Relaxed crystal structures

Ge5Te2 (P-4m2), relaxed in rev-vdW-DF2:
{"group": "P-4m2", "cell": {"a": 4.065, "c": 11.686}, "sites": [["Ge", "1a", 0, 0, 0], ["Ge", "2g", 0.5, 0, 0.1224], ["Ge", "2f", 0.5, 0.5, 0.2447], ["Te", "2g", 0, 0.5, 0.3901]]}

Ge9Te (Cmc21), relaxed in rev-vdW-DF2:
{"group": "Cmc2_1", "cell": {"a": 4.046, "b": 43.844, "c": 5.673}, "sites": [["Te", "4a", 0, 0.5374, 0.281], ["Ge", "4a", 0, 0.0321, 0.9496], ["Ge", "4a", 0, 0.5905, 0.52], ["Ge", "4a", 0, 0.0857, 0.7721], ["Ge", "4a", 0, 0.1338, 0.0033], ["Ge", "4a", 0, 0.635, 0.2529], ["Ge", "4a", 0, 0.6809, 0.5053], ["Ge", "4a", 0, 0.1802, 0.7554], ["Ge", "4a", 0, 0.2266, 0.0048], ["Ge", "4a", 0, 0.7271, 0.2552]]}

HfGeTe4 (Cm), relaxed in rev-vdW-DF2:
{"group": "Cm", "cell": {"a": 35.965, "b": 3.984, "c": 10.994, "beta": 99.15}, "sites": [["Hf", "2a", 0.0681, 0, 0.0354], ["Hf", "2a", 0.6576, 0, 0.5805], ["Hf", "2a", 0.7947, 0, 0.1512], ["Hf", "2a", 0.3828, 0, 0.6983], ["Ge", "2a", 0.1224, 0, 0.2505], ["Ge", "2a", 0.6031, 0, 0.74], ["Ge", "2a", 0.8501, 0, 0.3672], ["Ge", "2a", 0.3286, 0, 0.8565], ["Te", "2a", 0.0529, 0, 0.7524], ["Te", "2a", 0.6726, 0, 0.3154], ["Te", "2a", 0.1007, 0, 0.4771], ["Te", "2a", 0.6249, 0, 0.9895], ["Te", "2a", 0.18, 0, 0.7821], ["Te", "2a", 0.5445, 0, 0.2128], ["Te", "2a", 0.2185, 0, 0.5812], ["Te", "2a", 0.5077, 0, 0.9711], ["Te", "2a", 0.7788, 0, 0.8708], ["Te", "2a", 0.4004, 0, 0.4334], ["Te", "2a", 0.8264, 0, 0.5916], ["Te", "2a", 0.3515, 0, 0.1056], ["Te", "2a", 0.9058, 0, 0.9003], ["Te", "2a", 0.2727, 0, 0.3301], ["Te", "2a", 0.9432, 0, 0.6984], ["Te", "2a", 0.2337, 0, 0.0899]]}

HfGeTe4 (Pmn21), relaxed in rev-vdW-DF2:
{"group": "Pmn2_1", "cell": {"a": 3.984, "b": 35.488, "c": 10.994}, "sites": [["Hf", "2a", 0, 0.9554, -0.001], ["Hf", "2a", 0, 0.2699, 0.5], ["Hf", "2a", 0, 0.8181, 0.4989], ["Hf", "2a", 0, 0.5449, 0.2443], ["Ge", "2a", 0, 0.01, 0.1865], ["Ge", "2a", 0, 0.2157, 0.6863], ["Ge", "2a", 0, 0.7627, 0.6859], ["Ge", "2a", 0, 0.4907, 0.4316], ["Te", "2a", 0, 0.9401, 0.7267], ["Te", "2a", 0, 0.9876, 0.4246], ["Te", "2a", 0, 0.067, 0.6892], ["Te", "2a", 0, 0.1055, 0.4685], ["Te", "2a", 0, 0.2876, 0.2259], ["Te", "2a", 0, 0.2386, 0.9236], ["Te", "2a", 0, 0.1598, 0.1893], ["Te", "2a", 0, 0.1208, 0.9693], ["Te", "2a", 0, 0.8341, 0.2267], ["Te", "2a", 0, 0.7865, 0.9225], ["Te", "2a", 0, 0.707, 0.19], ["Te", "2a", 0, 0.6696, 0.9688], ["Te", "2a", 0, 0.5597, 0.9688], ["Te", "2a", 0, 0.5118, 0.6695], ["Te", "2a", 0, 0.4313, 0.9338], ["Te", "2a", 0, 0.3947, 0.7107]]}

HfGeTe4 (Pm), relaxed in rev-vdW-DF2:
{"group": "Pm", "cell": {"a": 25.923, "b": 3.986, "c": 11.004, "beta": 96.27}, "sites": [["Hf", "1a", 0.0941, 0, 0.0244], ["Hf", "1b", 0.2174, 0.5, 0.5546], ["Hf", "1b", 0.4059, 0.5, 0.1025], ["Hf", "1a", 0.5287, 0, 0.6341], ["Hf", "1a", 0.7178, 0, 0.1821], ["Hf", "1b", 0.839, 0.5, 0.7145], ["Ge", "1a", 0.1688, 0, 0.2307], ["Ge", "1b", 0.1425, 0.5, 0.7235], ["Ge", "1b", 0.481, 0.5, 0.3095], ["Ge", "1a", 0.4536, 0, 0.8026], ["Ge", "1a", 0.794, 0, 0.3889], ["Ge", "1b", 0.7644, 0.5, 0.8818], ["Te", "1a", 0.0734, 0, 0.7442], ["Te", "1b", 0.2379, 0.5, 0.2873], ["Te", "1a", 0.139, 0, 0.4609], ["Te", "1b", 0.1724, 0.5, 0.9693], ["Te", "1a", 0.2484, 0, 0.7523], ["Te", "1b", 0.0614, 0.5, 0.2054], ["Te", "1a", 0.3014, 0, 0.5451], ["Te", "1b", 0.0109, 0.5, 0.9698], ["Te", "1b", 0.3849, 0.5, 0.8251], ["Te", "1a", 0.5498, 0, 0.3674], ["Te", "1b", 0.4502, 0.5, 0.5397], ["Te", "1a", 0.4844, 0, 0.0486], ["Te", "1b", 0.5596, 0.5, 0.8321], ["Te", "1a", 0.375, 0, 0.2846], ["Te", "1b", 0.6126, 0.5, 0.6251], ["Te", "1a", 0.3218, 0, 0.0505], ["Te", "1a", 0.6958, 0, 0.9046], ["Te", "1b", 0.8633, 0.5, 0.4469], ["Te", "1a", 0.7613, 0, 0.6171], ["Te", "1b", 0.7959, 0.5, 0.127], ["Te", "1a", 0.8707, 0, 0.9126], ["Te", "1b", 0.6874, 0.5, 0.3645], ["Te", "1a", 0.9222, 0, 0.7047], ["Te", "1b", 0.6337, 0.5, 0.131]]}

HfGeTe4 (P21/m), no spin, relaxed in rev-vdW-DF2:
{"group": "P2_1/m", "cell": {"a": 18.297, "b": 3.979, "c": 10.993, "beta": 100.11}, "sites": [["Hf", "2e", 0.1859, 0.25, 0.1801], ["Hf", "2e", 0.3639, 0.75, 0.7349], ["Ge", "2e", 0.295, 0.25, 0.3969], ["Ge", "2e", 0.2532, 0.75, 0.8849], ["Te", "2e", 0.1538, 0.25, 0.8953], ["Te", "2e", 0.3947, 0.75, 0.4687], ["Te", "2e", 0.2529, 0.25, 0.6228], ["Te", "2e", 0.2962, 0.75, 0.1359], ["Te", "2e", 0.4033, 0.25, 0.9372], ["Te", "2e", 0.1408, 0.75, 0.3586], ["Te", "2e", 0.4848, 0.25, 0.7443], ["Te", "2e", 0.0668, 0.75, 0.1151]]}

HfGeTe4 (P21/m), relaxed in rev-vdW-DF2:
{"group": "P2_1/m", "cell": {"a": 18.296, "b": 3.979, "c": 10.992, "beta": 100.12}, "sites": [["Hf", "2e", 0.1859, 0.25, 0.1801], ["Hf", "2e", 0.3639, 0.75, 0.7349], ["Ge", "2e", 0.2951, 0.25, 0.3968], ["Ge", "2e", 0.2532, 0.75, 0.8849], ["Te", "2e", 0.1538, 0.25, 0.8953], ["Te", "2e", 0.3947, 0.75, 0.4687], ["Te", "2e", 0.2529, 0.25, 0.6227], ["Te", "2e", 0.2962, 0.75, 0.1358], ["Te", "2e", 0.4033, 0.25, 0.9372], ["Te", "2e", 0.1408, 0.75, 0.3586], ["Te", "2e", 0.4848, 0.25, 0.7443], ["Te", "2e", 0.0668, 0.75, 0.1151]]}
